Relaxed structures from a DFT study of cleavage through a sheet of Zr on Al sites in the (111) plane of Al (Fm-3m); 3.63 Zr per nm² or 1 per 4 primitive cells of the plane, neutral cell, cut between atomic planes 2.30 Å apart

They can include metastable forms, forms that only their symmetry keeps from distorting, and reference structures, such as a clean host or a free molecule. Many lattices were held, and may come from another functional. Learned potentials proposed many of the starting structures, and made any amorphous part.

A slab (27 Al and 1 Zr atoms), relaxed in r2SCAN with the first 4 atoms held:
28
Lattice="5.6401 0 0 2.82 4.8844 0 0 0 26.3" pbc="T T F"
Al 1.407 0.814 13.158
Al 4.227 0.814 13.158
Al 2.817 3.256 13.158
Al 5.637 3.256 13.158
Al 1.407 0.814 6.213
Al 4.227 0.818 6.2
Al 2.82 3.255 6.2
Al 5.634 3.255 6.2
Al 2.819 1.63 8.527
Al 5.635 1.63 8.527
Al 4.227 4.068 8.527
Al 7.047 4.07 8.528
Al 0.001 0.002 10.838
Al 2.814 0.002 10.838
Al 1.407 2.438 10.838
Al 4.227 2.442 10.836
Al 2.823 1.631 15.468
Al 5.632 1.631 15.468
Al 4.227 4.064 15.468
Al 7.047 4.07 15.467
Al 7.047 2.457 17.734
Al 5.65 4.877 17.734
Al 8.444 4.877 17.734
Al 4.227 2.442 17.888
Zr 1.407 0.814 20.025
Al 4.227 0.81 20.292
Al 2.814 3.258 20.292
Al 5.641 3.258 20.292

A periodic cell of the crystal with a sheet of the guest (Al27Zr), relaxed in r2SCAN with its height free:
{"group": "R-3m", "cell": {"a": 5.64, "c": 48.866}, "sites": [["Al", "6c", 0, 0, 0.1428], ["Al", "6c", 0, 0, 0.2848], ["Al", "6c", 0, 0, 0.4298], ["Al", "9e", 0, 0.5, 0], ["Al", "18h", 0.0002, 0.5001, 0.8569], ["Al", "18h", 0.0004, 0.5002, 0.4292], ["Al", "18h", 0.003, 0.5015, 0.2842], ["Zr", "3a", 0, 0, 0]]}
